Relaxed structures from a DFT study of the aqueous cleavage of the Ge-Ge bond of GeH2(GeH3)-GeH3 (a cluster model of germanium) by OH⁻; 3 further explicit waters

They can include metastable forms and fragments. Learned potentials proposed many of the starting structures.

The reactants' complex (3 Ge, 15 H and 4 O atoms, charge -1, singlet), relaxed in B3LYP-D4 in a continuum of water:
22
pbc="F F F"
Ge -2.112 0.246 -1.532
Ge 0.124 1.211 -1.556
Ge 1.846 -0.459 -1.974
O 2.187 0.315 1.926
O -0.207 -2.549 0.954
O -0.285 -0.379 2.413
O -1.816 1.675 1.915
H -2.269 -0.805 -0.42
H -2.389 -0.441 -2.887
H -3.181 1.34 -1.326
H 0.186 2.265 -2.687
H 0.415 1.952 -0.233
H 1.501 -1.281 -3.234
H 1.981 -1.44 -0.789
H 3.224 0.203 -2.193
H 2.434 -0.215 1.153
H 0.377 -2.31 0.219
H -0.249 -1.711 1.527
H 1.227 0.042 2.125
H -0.359 -0.624 3.347
H -1.411 2.09 1.14
H -1.221 0.874 2.114

The products' complex (3 Ge, 15 H and 4 O atoms, charge -1, singlet), relaxed in B3LYP-D4 in a continuum of water:
22
pbc="F F F"
Ge 0.492 -2.545 0.424
Ge -0.212 -0.473 1.517
Ge 2.768 0.947 -0.997
O -1.251 0.489 0.443
O -1.391 -0.457 -1.99
O -0.54 2.975 0.087
O -3.803 0.482 0.981
H 1.18 -2.289 -0.933
H -0.718 -3.471 0.163
H 1.488 -3.333 1.308
H -0.992 -0.822 2.817
H 1.029 0.366 1.926
H 3.244 -0.207 -0.1
H 2.541 2.204 -0.138
H 3.844 1.249 -2.058
H -1.321 -0.094 -1.045
H -0.475 -0.644 -2.24
H 1.457 0.554 -1.695
H 0.41 2.951 -0.096
H -0.795 2.004 0.233
H -4.146 -0.345 0.613
H -2.809 0.461 0.781

An intermediate (3 Ge, 15 H and 4 O atoms, charge -1, singlet), relaxed in B3LYP-D4 in a continuum of water:
22
pbc="F F F"
Ge -0.486 -0.681 2.009
Ge -1.654 -1.324 -0.032
Ge 2.66 -1.686 -0.57
O -1.757 0.149 -1.125
O 0.822 0.806 -1.868
O 0.562 2.971 -0.082
O -2.154 2.354 0.45
H -1.369 0.304 2.805
H -0.212 -1.916 2.889
H 0.847 0.011 1.677
H -0.964 -2.441 -0.84
H -3.138 -1.666 0.204
H 3.69 -1.346 0.609
H 1.853 -2.774 0.283
H 3.625 -2.76 -1.269
H -0.857 0.38 -1.463
H 1.412 0.06 -1.548
H 1.053 0.932 -2.801
H -0.378 2.833 0.169
H 0.735 2.247 -0.721
H -2.206 1.998 1.351
H -2.083 1.55 -0.127
